Relaxed structures: β-AlGaO3/β-Al1.5Ga0.5O3 on β-Al1.5Ga0.5O3(010)

Each layer is strained to the substrate's lattice, and an alloy is one ordered cell. In a superlattice, the layers' middles were held while the interfaces relaxed.

A superlattice of the two layers (Al35Ga21O84), relaxed in r2SCAN:
140
Lattice="5.667 0 0 -2.8812 11.5655 0 0 0 20.6342" pbc="T T T"
Al 4.253 1.042 0
Ga -1.469 10.518 0
O 4.206 0.062 1.461
Al 1.333 1.812 1.466
O 1.547 3.723 1.46
O 4.048 3.848 1.457
Ga -0.023 4.727 1.459
Ga 2.811 6.833 1.458
O -1.26 7.714 1.456
O 1.238 7.83 1.474
Al 1.444 9.758 1.469
O -1.411 11.534 1.517
Al 4.253 1.041 2.927
O 0.156 1.842 2.933
O 2.711 1.974 2.93
Al 2.884 3.892 2.929
O 2.761 5.747 2.929
O 0.025 5.814 2.928
Al -0.094 7.667 2.926
O 0.077 9.594 2.924
O 2.624 9.731 2.929
Al -1.469 10.516 2.941
O 4.199 0.071 4.395
Al 1.338 1.79 4.395
O 1.544 3.717 4.395
O 4.049 3.843 4.395
Ga -0.023 4.729 4.395
Ga 2.809 6.837 4.395
O -1.264 7.722 4.395
O 1.242 7.849 4.395
Al 1.448 9.776 4.395
O -1.413 11.494 4.395
Al 4.254 1.042 5.86
O 0.163 1.827 5.86
O 2.708 1.967 5.86
Al 2.88 3.889 5.86
O 2.759 5.746 5.86
O 0.027 5.819 5.86
Al -0.094 7.676 5.86
O 0.077 9.598 5.86
O 2.623 9.738 5.86
Al -1.468 10.523 5.86
O 4.2 0.067 7.323
Al 1.336 1.796 7.326
O 1.545 3.72 7.324
O 4.049 3.847 7.327
Ga -0.022 4.729 7.327
Ga 2.808 6.837 7.327
O -1.263 7.719 7.327
O 1.24 7.846 7.324
Al 1.449 9.77 7.326
O -1.415 11.497 7.323
Al 4.253 1.047 8.782
O 0.155 1.849 8.789
O 2.712 1.979 8.795
Al 2.884 3.899 8.796
O 0.024 5.814 8.795
O 2.762 5.752 8.795
Al -0.099 7.666 8.796
O 0.073 9.587 8.795
O 2.631 9.715 8.789
Al -1.468 10.519 8.782
O 4.203 0.025 10.21
O -1.417 11.54 10.21
Al 1.338 1.824 10.251
O 1.548 3.739 10.253
O 4.046 3.853 10.272
Ga -0.026 4.731 10.267
Ga 2.811 6.834 10.267
O -1.259 7.712 10.272
O 1.237 7.828 10.253
Al 1.448 9.741 10.251
Ga 4.254 1.044 11.729
O 0.192 1.898 11.736
O 2.669 2.01 11.742
Al 2.884 3.914 11.744
O 0.024 5.808 11.743
O 2.763 5.758 11.743
Al -0.098 7.652 11.744
O 0.116 9.555 11.742
O 2.594 9.667 11.736
Ga -1.468 10.522 11.729
O 1.462 0.015 13.218
Al 1.339 1.853 13.222
O 1.552 3.758 13.219
O 4.042 3.86 13.222
Ga -0.029 4.734 13.222
Ga 2.814 6.831 13.222
O -1.256 7.706 13.223
O 1.234 7.808 13.219
Al 1.447 9.712 13.221
O 1.324 11.55 13.219
Ga 4.254 1.048 14.704
O 0.184 1.921 14.704
O 2.673 2.021 14.704
Al 2.888 3.923 14.704
O 0.019 5.803 14.704
O 2.766 5.763 14.704
Al -0.103 7.642 14.704
O 0.113 9.544 14.704
O 2.601 9.645 14.704
Ga -1.468 10.518 14.704
O 1.46 0.02 16.186
Al 1.338 1.86 16.186
O 1.554 3.761 16.186
O 4.042 3.862 16.186
Ga -0.028 4.735 16.186
Ga 2.813 6.831 16.186
O -1.256 7.704 16.186
O 1.232 7.804 16.186
Al 1.448 9.706 16.186
O 1.326 11.546 16.186
Ga 4.253 1.039 17.681
O 0.185 1.913 17.668
O 2.672 2.017 17.663
Al 2.889 3.915 17.664
O 0.022 5.803 17.667
O 2.764 5.758 17.667
Al -0.098 7.645 17.668
O 0.116 9.55 17.668
O 2.594 9.658 17.672
Ga -1.469 10.514 17.664
O 1.469 0.008 19.146
O 4.045 3.855 19.142
Ga -0.026 4.731 19.144
Ga 2.814 6.83 19.146
O -1.257 7.708 19.144
O 1.235 7.811 19.147
O 4.209 0.018 19.205
Al 1.334 1.841 19.155
O 1.55 3.742 19.16
Al 1.443 9.729 19.152
O 0.157 1.845 20.626
O 2.714 1.978 20.62
Al 2.888 3.899 20.62
O 0.025 5.807 20.621
O 2.764 5.75 20.621
Al -0.095 7.652 20.62
O 0.117 9.555 20.621
O 2.595 9.662 20.628
